Relaxed crystal structures

Zr2TiO6 (Fddd), relaxed in r2SCAN:
{"group": "Fddd", "origin": 1, "cell": {"a": 5.557, "b": 16.717, "c": 10.343}, "sites": [["Ti", "8a", 0, 0, 0], ["Zr", "16f", 0, 0.3335, 0], ["O", "16g", 0, 0, 0.1949], ["O", "32h", 0.0061, 0.3306, 0.2076]]}

Zr2TiO6 (C2/c), relaxed in r2SCAN:
{"group": "C2/c", "cell": {"a": 15.282, "b": 5.553, "c": 5.873, "beta": 105.2}, "sites": [["Ti", "4e", 0, 0.1205, 0.25], ["Zr", "8f", 0.1624, 0.369, 0.0763], ["O", "8f", 0.0637, 0.1118, 0.9774], ["O", "8f", 0.0928, 0.3641, 0.3488], ["O", "8f", 0.232, 0.3758, 0.8094]]}

ZrTiO4 (P2/c), relaxed in r2SCAN:
{"group": "P2/c", "cell": {"a": 5.82, "b": 5.508, "c": 5.772, "beta": 123.47}, "sites": [["Ti", "2e", 0, 0.1217, 0.25], ["Zr", "2f", 0.5, 0.3671, 0.25], ["O", "4g", 0.194, 0.1133, 0.0413], ["O", "4g", 0.285, 0.3663, 0.4489]]}

Zr2TiO6 (P-1), relaxed in r2SCAN:
{"group": "P-1", "cell": {"a": 5.558, "b": 5.899, "c": 8.078, "alpha": 103.79, "beta": 110.31, "gamma": 90.05}, "sites": [["Ti", "2i", 0.203, 0.9135, 0.1639], ["Zr", "2i", 0.8714, 0.2458, 0.4978], ["Zr", "2i", 0.5547, 0.5883, 0.8396], ["O", "2i", 0.2573, 0.6533, 0.2884], ["O", "2i", 0.1254, 0.178, 0.0262], ["O", "2i", 0.9447, 0.9788, 0.6452], ["O", "2i", 0.7953, 0.5235, 0.3696], ["O", "2i", 0.6147, 0.3025, 0.9679], ["O", "2i", 0.4936, 0.8657, 0.7021]]}

Zr2TiO6 (I41/amd), relaxed in r2SCAN:
{"group": "I4_1/amd", "origin": 1, "cell": {"a": 3.935, "c": 31.061}, "sites": [["Ti", "4a", 0, 0, 0], ["Zr", "8e", 0, 0, 0.3306], ["O", "8e", 0, 0, 0.0631], ["O", "8e", 0, 0, 0.2612], ["O", "8e", 0, 0, 0.4009]]}

ZrTiO4 (C2/c), relaxed in r2SCAN:
{"group": "C2/c", "cell": {"a": 6.583, "b": 10.421, "c": 4.888, "beta": 130.51}, "sites": [["Zr", "4e", 0, 0.1305, 0.25], ["Ti", "4e", 0, 0.598, 0.25], ["O", "8f", 0.157, 0.2912, 0.6447], ["O", "8f", 0.242, 0.0338, 0.7654]]}
